Relaxed surfaces of SmI3O9 (P21/c)

Miller indices refer to the conventional cell with roughly a = 7.2 Å, b = 8.5 Å, c = 13.4 Å, beta = 99.9°. A slab's termination, or an adsorbate's site, needn't be the most stable one. Unless it was free, the lattice is the bulk crystal's, which may come from another functional.

A (100) slab (24 I, 72 O and 8 Sm atoms), relaxed in r2SCAN:
104
Lattice="8.5959 0 0 0 13.4987 0 0 0 30.0306" pbc="T T F"
O 2.22 2.021 8.055
O 2.078 8.771 8.055
I 3.586 1.447 9.039
O 2.121 5.872 9.007
I 0.712 8.196 9.039
O 2.177 12.622 9.007
O 4.547 2.99 9.086
O 5.411 5.737 9.081
O 8.347 9.739 9.086
O 7.483 12.487 9.081
I 8.336 0.53 9.463
I 4.558 7.279 9.463
O 0.053 4.065 9.586
O 4.245 10.815 9.586
O 6.907 1.624 9.701
O 5.987 8.374 9.701
I 1.753 4.469 10.072
I 2.545 11.218 10.072
Sm 6.374 3.899 10.267
Sm 6.52 10.648 10.267
O 2.766 1.534 10.66
O 1.532 8.283 10.66
O 0.202 0.295 11.195
O 4.096 7.044 11.195
O 7.065 5.894 11.356
O 5.829 12.643 11.356
O 4.526 4.001 11.665
O 1.422 5.305 11.651
O 8.368 10.75 11.665
O 2.876 12.055 11.651
O 7.178 3.069 12.357
O 5.716 9.818 12.357
Sm 2.125 0.534 12.713
Sm 2.173 7.283 12.713
I 6.11 0.145 12.818
O 4.567 1.094 12.828
I 6.784 6.895 12.818
O 8.327 7.843 12.828
O 2.53 2.928 13.241
O 1.768 9.677 13.241
I 4.124 3.772 13.414
I 0.174 10.522 13.414
O 3.625 5.478 13.743
O 0.673 12.228 13.743
O 0.291 1.547 13.818
I 8.271 3.252 13.801
O 4.007 8.296 13.818
I 4.622 10.001 13.801
O 7.166 5.689 14.113
O 5.728 12.438 14.113
O 2.73 0.146 14.958
O 1.568 6.896 14.958
O 7.028 2.998 15.073
O 5.865 9.747 15.073
O 1.43 4.204 15.918
O 2.868 10.954 15.918
O 4.589 1.597 16.212
I 0.325 6.641 16.23
O 8.305 8.346 16.212
I 3.973 13.391 16.23
O 4.971 4.415 16.288
O 7.923 11.164 16.288
I 4.472 6.121 16.617
I 8.421 12.87 16.617
O 6.828 0.216 16.789
O 6.066 6.965 16.789
O 0.269 2.05 17.203
I 1.812 2.999 17.213
O 4.029 8.8 17.203
I 2.486 9.748 17.213
Sm 6.423 2.61 17.318
Sm 6.471 9.36 17.318
O 2.88 0.075 17.673
O 1.418 6.825 17.673
O 7.173 4.588 18.379
O 4.07 5.892 18.365
O 5.72 11.337 18.379
O 0.228 12.642 18.365
O 1.531 4 18.674
O 2.767 10.749 18.674
O 4.5 2.849 18.836
O 8.394 9.599 18.836
O 7.064 1.61 19.371
O 5.83 8.359 19.371
Sm 2.222 5.995 19.764
Sm 2.076 12.744 19.764
I 6.843 5.425 19.958
I 6.051 12.174 19.958
O 2.609 1.52 20.329
O 1.689 8.269 20.329
O 8.543 5.828 20.444
O 4.351 12.577 20.444
I 4.038 2.615 20.568
I 0.26 9.364 20.568
O 0.249 0.154 20.945
O 3.185 4.156 20.95
O 4.049 6.904 20.945
O 1.113 10.906 20.95
I 7.884 1.697 20.992
O 6.475 4.021 21.024
I 5.01 8.446 20.992
O 6.418 10.77 21.024
O 6.518 1.123 21.976
O 6.376 7.872 21.976

A (001) slab (12 I, 36 O and 4 Sm atoms), relaxed in r2SCAN:
52
Lattice="7.2048 0 0 0 8.5959 0 0 0 29.3159" pbc="T T F"
O 3.089 7.077 7.631
O 5.547 3.781 8.172
I 5.846 5.344 9.038
O 0.428 5.564 8.968
O 4.587 0.259 9.1
I 2.989 7.984 9.143
O 0.73 2.638 9.726
I 2.072 3.843 9.861
Sm 5.661 2.117 10.084
O 3.368 2.613 10.258
O 3.328 6.608 10.307
O 5.646 4.551 10.658
O 6.631 0.197 11.032
O 1.787 4.472 11.521
O 3.274 0.19 12.207
O 5.876 2.487 12.385
O 5.356 6.814 12.476
Sm 2.967 6.353 12.697
O 0.808 7.151 12.684
I 6.533 8.161 12.73
I 2.903 1.691 13.159
I 5.984 4.107 13.242
O 4.207 4.431 13.203
O 1.334 1.287 13.958
O 1.553 5 14.35
O 4.072 1.444 14.512
O 3.583 7.151 14.804
O 6.102 3.595 14.966
O 6.321 7.309 15.358
O 3.448 4.165 16.113
I 1.671 4.489 16.074
I 4.752 6.904 16.157
I 1.122 0.435 16.585
O 6.847 1.445 16.632
Sm 4.688 2.243 16.619
O 2.298 1.782 16.84
O 1.779 6.109 16.931
O 4.381 8.406 17.109
O 5.868 4.123 17.795
O 1.023 8.399 18.284
O 2.009 4.044 18.657
O 4.327 1.988 19.009
O 4.286 5.983 19.058
Sm 1.994 6.479 19.232
I 5.583 4.753 19.455
O 6.925 5.958 19.59
I 4.666 0.612 20.173
O 3.068 8.336 20.216
O 0.022 3.032 20.348
I 1.808 3.252 20.278
O 2.108 4.815 21.144
O 4.566 1.519 21.685

A (10-1) slab (24 I, 72 O and 8 Sm atoms), relaxed in r2SCAN:
104
Lattice="8.5959 0 0 0 14.2014 0 0 0 31.0896" pbc="T T F"
O 6.758 3.937 7.774
I 8.242 2.975 7.897
O 2.394 1.728 8.204
O 7.664 1.353 8.463
O 7.322 6.823 9.057
O 0.356 3.667 9.427
O 1.61 11.307 9.41
O 4.201 0.103 9.713
I 2.518 0.813 9.724
O 8.326 13.244 9.853
O 4.038 4.82 10.008
O 5.753 2.653 10.24
I 8.382 7.71 10.161
Sm 6.49 0.462 10.304
I 5.724 4.42 10.538
O 0.919 6.412 10.738
I 0.514 11.84 10.696
O 2.77 2.163 10.932
Sm 1.96 4.371 10.917
O 5.993 12.383 10.991
I 4.471 11.45 11.329
O 8.34 1.248 11.515
O 7.318 7.857 11.615
O 1.569 9.515 11.755
O 5.141 9.85 11.783
O 1.715 12.735 11.759
O 5.522 4.338 12.335
O 5.701 0.826 12.565
O 0.589 3.554 12.632
O 2.773 5.394 12.8
O 4.112 12.144 12.962
I 0.051 1.902 13.166
O 4.61 7.342 13.206
O 1.652 1.147 13.534
I 1.862 9.172 13.5
O 7.175 10.986 13.522
I 4.547 1.748 13.622
Sm 6.494 8.719 13.616
O 8.312 13.453 13.787
O 0.331 8.332 13.985
I 3.97 5.882 14.051
Sm 2.177 13.022 14.107
O 1.476 10.807 14.179
I 6.793 12.58 14.267
O 6.892 6.475 14.546
O 3.98 0.336 14.608
I 8.481 5.609 14.726
O 4.611 9.679 14.722
O 5.756 2.387 14.786
O 2.846 3.642 15.083
O 2.755 6.715 15.12
O 7.965 3.951 15.237
O 3.667 11.945 15.852
O 7.053 9.181 15.969
O 7.144 12.254 16.007
O 1.458 13.509 16.304
O 0.313 6.217 16.368
I 4.183 10.287 16.363
O 8.278 1.358 16.481
O 2.594 9.421 16.544
I 2.495 3.315 16.823
O 5.774 5.089 16.91
Sm 6.475 2.873 16.982
I 8.268 10.014 17.038
O 4.629 7.564 17.105
O 4.014 2.443 17.302
Sm 2.196 7.177 17.474
I 0.249 14.148 17.468
O 5.95 0.548 17.555
O 2.877 4.91 17.568
I 6.16 6.724 17.59
O 0.313 8.554 17.883
I 4.349 13.994 17.924
O 8.41 3.752 18.128
O 7.071 10.502 18.29
O 1.403 0.869 18.525
O 4.887 12.342 18.458
O 1.224 11.558 18.754
O 6.013 3.161 19.331
O 0.843 6.046 19.307
O 5.867 6.381 19.334
O 3.02 8.039 19.474
O 4.042 0.446 19.574
I 0.173 4.446 19.76
O 1.695 3.513 20.099
Sm 6.257 11.524 20.173
O 7.068 13.733 20.158
I 4.812 4.056 20.393
O 5.217 9.483 20.352
I 1.427 11.476 20.552
Sm 2.192 1.232 20.785
O 1.455 13.243 20.849
I 4.084 8.186 20.929
O 8.336 11.076 21.081
O 4.028 2.651 21.236
I 6.816 0.882 21.366
O 8.499 1.592 21.377
O 5.908 4.589 21.68
O 4.654 12.228 21.663
O 3.024 9.073 22.032
O 3.366 0.342 22.626
O 6.691 14.168 22.886
I 3.944 12.921 23.193
O 2.46 11.958 23.315

A (011) slab (24 I, 72 O and 8 Sm atoms), relaxed in r2SCAN:
104
Lattice="7.2048 0 0 2.2516 15.844 0 0 0 31.3416" pbc="T T F"
O 5.031 8.986 7.482
O 5.184 6.257 8.223
O 6.401 15.219 8.526
O 4.864 2.055 8.871
I 5.125 7.958 8.912
O 7.721 4.605 9.335
Sm 5.403 4.299 9.385
O 6.872 8.161 9.383
I 3.679 0.791 9.468
I 6.631 11.978 9.728
O 3.161 4.28 9.883
O 2.965 14.96 9.977
O 2.004 6.748 10.337
O 7.861 10.82 10.384
O 5.081 11.39 10.411
I 1.694 4.996 10.654
O 7.058 13.396 10.75
O 4.379 0.466 11.145
O 5.555 5.909 11.092
O 6.091 3.09 11.247
Sm 8.068 8.656 11.292
I 2.767 13.729 11.253
O 1.516 2.254 11.37
I 7.046 1.581 11.537
O 3.122 9.317 11.504
O 5.759 8.808 11.945
O 4.348 13.958 12.086
O 8.906 14.646 12.426
I 4.438 9.871 12.61
O 3.593 4.968 12.855
I 5.088 5.98 12.852
Sm 6.435 14.491 12.857
O 1.105 6.942 12.968
O 6.859 1.586 13.339
O 7.1 12.281 13.347
I 3.417 2.366 13.47
O 6.283 4.799 13.482
O 8.025 9.701 13.507
O 2.626 11.816 13.461
O 3.089 0.611 13.762
O 4.016 8.84 14.047
I 8.303 11.32 14.281
O 2.02 3.024 14.392
O 4.638 2.675 14.786
I 1.067 7.211 14.765
O 4.961 13.818 14.834
O 7.615 15.185 14.781
O 6.488 7.501 14.864
Sm 7.041 3.322 15.106
I 9.367 15.375 15.175
O 5.182 11.027 15.264
O 1.09 5.535 15.455
O 3.863 6.602 15.887
O 6.976 1.11 16.078
Sm 5.117 8.815 16.235
I 5.043 12.607 16.166
O 5.67 4.636 16.477
O 2.244 14.163 16.508
I 3.886 4.926 16.576
O 7.52 9.462 16.555
O 6.795 12.797 16.561
O 2.933 9.113 16.95
I 3.855 0.817 17.06
O 0.937 3.297 17.295
O 1.865 11.527 17.579
O 4.133 2.436 17.834
O 2.327 0.321 17.881
O 5.875 7.338 17.86
I 1.536 9.772 17.871
O 5.299 10.551 18.002
O 7.31 15.7 17.994
O 3.848 5.195 18.374
I 7.07 6.157 18.49
O 1.361 7.169 18.487
Sm 7.975 13.49 18.485
I 0.515 2.266 18.731
O 5.504 13.335 18.916
O 2.857 14.023 19.256
O 6.399 3.33 19.396
O 1.831 2.82 19.838
I 5.112 10.556 19.804
O 3.437 9.884 19.971
Sm 4.09 3.481 20.05
O 6.067 9.047 20.095
I 4.438 14.252 20.089
O 6.603 6.228 20.25
O 7.779 11.671 20.196
O 7.352 14.585 20.591
I 3.259 7.141 20.687
O 7.077 0.747 20.93
O 4.297 1.318 20.958
O 2.949 5.389 21.004
O 4.24 13.021 21.365
O 1.792 7.857 21.458
I 5.527 0.159 21.613
I 8.479 11.346 21.874
O 5.286 3.976 21.958
O 4.437 7.532 22.007
Sm 6.755 7.838 21.957
I 7.033 4.179 22.43
O 7.294 10.082 22.471
O 8.009 12.762 22.816
O 6.974 5.88 23.119
O 7.127 3.151 23.859
